Relaxed structures from a DFT study of the gas-phase oxidative addition RhH(CO)3 + H2 → RhH3(CO)3

They can include metastable forms and fragments. Learned potentials proposed many of the starting structures.

A free molecule (3 C, 1 H, 3 O and 1 Rh atoms, singlet), relaxed in ωB97X-D3(BJ):
8
pbc="F F F"
Rh 0.198 0.065 -0.037
C 0.422 -0.602 -1.831
O 0.619 -0.968 -2.886
C -1.63 -0.539 0.299
O -2.693 -0.891 0.495
C 0.554 0.926 1.651
O 0.827 1.448 2.62
H 1.703 0.562 -0.311

A free molecule (3 C, 3 H, 3 O and 1 Rh atoms, singlet), relaxed in ωB97X-D3(BJ):
10
pbc="F F F"
Rh 0.198 -0.091 -0.246
C 0.388 -1.096 1.456
O 0.572 -1.726 2.379
C -1.755 -0.232 -0.581
O -2.844 -0.348 -0.869
C 0.365 1.788 0.374
O 0.536 2.873 0.654
H 0.397 -1.442 -1.029
H 0.383 0.414 -1.725
H 1.762 -0.142 -0.414

An intermediate (3 C, 3 H, 3 O and 1 Rh atoms, singlet), relaxed in ωB97X-D3(BJ):
10
pbc="F F F"
Rh 0.189 -0.072 0.034
C 0.298 -0.036 -1.898
O 0.407 0.043 -3.028
C -1.77 -0.343 0.181
O -2.894 -0.479 0.256
C 0.319 1.482 1.181
O 0.439 2.425 1.806
H 1.738 0.19 -0.105
H 0.641 -1.418 1.166
H 0.635 -1.792 0.408
